Relaxed crystal structures

MgCdI4 (R-3m), relaxed in vdW-DF3-opt2:
{"group": "R-3m", "cell": {"a": 4.2, "c": 40.906}, "sites": [["Mg", "3a", 0, 0, 0], ["Cd", "3b", 0, 0, 0.5], ["I", "6c", 0, 0, 0.2094], ["I", "6c", 0, 0, 0.3739]]}

SrCaBr4 (R-3m), relaxed in vdW-DF3-opt2:
{"group": "R-3m", "cell": {"a": 4.371, "c": 36.863}, "sites": [["Sr", "3a", 0, 0, 0], ["Ca", "3b", 0, 0, 0.5], ["Br", "6c", 0, 0, 0.2068], ["Br", "6c", 0, 0, 0.3783]]}

SrCaF4 (R-3m), relaxed in vdW-DF3-opt2:
{"group": "R-3m", "cell": {"a": 3.979, "c": 19.408}, "sites": [["Sr", "3a", 0, 0, 0], ["Ca", "3b", 0, 0, 0.5], ["F", "6c", 0, 0, 0.1292], ["F", "6c", 0, 0, 0.3795]]}

BaSrF4 (R-3m), relaxed in vdW-DF3-opt2:
{"group": "R-3m", "cell": {"a": 4.237, "c": 20.725}, "sites": [["Ba", "3a", 0, 0, 0], ["Sr", "3b", 0, 0, 0.5], ["F", "6c", 0, 0, 0.1294], ["F", "6c", 0, 0, 0.3799]]}

RaBaF4 (R-3m), relaxed in vdW-DF3-opt2:
{"group": "R-3m", "cell": {"a": 4.436, "c": 21.749}, "sites": [["Ba", "3a", 0, 0, 0], ["Ra", "3b", 0, 0, 0.5], ["F", "6c", 0, 0, 0.1227], ["F", "6c", 0, 0, 0.3727]]}

KLaF4 (R-3m), relaxed in vdW-DF3-opt2:
{"group": "R-3m", "cell": {"a": 4.205, "c": 20.796}, "sites": [["K", "3a", 0, 0, 0], ["La", "3b", 0, 0, 0.5], ["F", "6c", 0, 0, 0.1405], ["F", "6c", 0, 0, 0.3905]]}

CsAcF4 (R-3m), relaxed in vdW-DF3-opt2:
{"group": "R-3m", "cell": {"a": 4.394, "c": 23.443}, "sites": [["Cs", "3a", 0, 0, 0], ["Ac", "3b", 0, 0, 0.5], ["F", "6c", 0, 0, 0.1459], ["F", "6c", 0, 0, 0.3987]]}

RaBaF4 (R-3m), relaxed in r2SCAN:
{"group": "R-3m", "cell": {"a": 4.452, "c": 21.81}, "sites": [["Ba", "3a", 0, 0, 0], ["Ra", "3b", 0, 0, 0.5], ["F", "6c", 0, 0, 0.1226], ["F", "6c", 0, 0, 0.3728]]}
